Relaxed structures from a DFT study of a stack of MoS2, WS2 and WS2 (bottom to top) in AbA CaC AcA stacking; sites lettered from the bottom, anions in capitals, strained to a common lattice

They can include metastable forms, forms that only their symmetry keeps from distorting, and reference structures, such as a clean host or a free molecule. Many lattices were held, and may come from another functional.

A free-standing sheet (1 Mo, 6 S and 2 W atoms), relaxed in r2SCAN+rVV10:
9
Lattice="2.7476 -1.5863 0 2.7476 1.5863 0 0 0 30" pbc="T T F"
S 0 0 7.193
Mo 1.832 0 8.751
S 0 0 10.309
S 3.663 0 13.42
W 0 0 14.985
S 3.663 0 16.55
S 0 0 19.686
W 3.663 0 21.251
S 0 0 22.816

A free-standing sheet (1 Mo, 6 S and 2 W atoms), relaxed in rev-vdW-DF2:
9
Lattice="2.7435 -1.584 0 2.7435 1.584 0 0 0 30" pbc="T T F"
S 0 0 7.229
Mo 1.829 0 8.799
S 0 0 10.369
S 3.658 0 13.401
W 0 0 14.981
S 3.658 0 16.562
S 0 0 19.62
W 3.658 0 21.201
S 0 0 22.78

A free-standing sheet (1 Mo, 6 S and 2 W atoms), relaxed in optB86b-vdW:
9
Lattice="2.7419 -1.583 0 2.7419 1.583 0 0 0 30" pbc="T T F"
S 0 0 7.208
Mo 1.828 0 8.778
S 0 0 10.349
S 3.656 0 13.4
W 0 0 14.981
S 3.656 0 16.563
S 0 0 19.639
W 3.656 0 21.221
S 0 0 22.801

A free-standing sheet (1 Mo, 6 S and 2 W atoms), relaxed in LDA:
9
Lattice="2.7085 -1.5637 0 2.7085 1.5637 0 0 0 30" pbc="T T F"
S 0 0 7.387
Mo 1.806 0 8.942
S 0 0 10.497
S 3.611 0 13.408
W 0 0 14.976
S 3.611 0 16.544
S 0 0 19.492
W 3.611 0 21.06
S 0 0 22.625
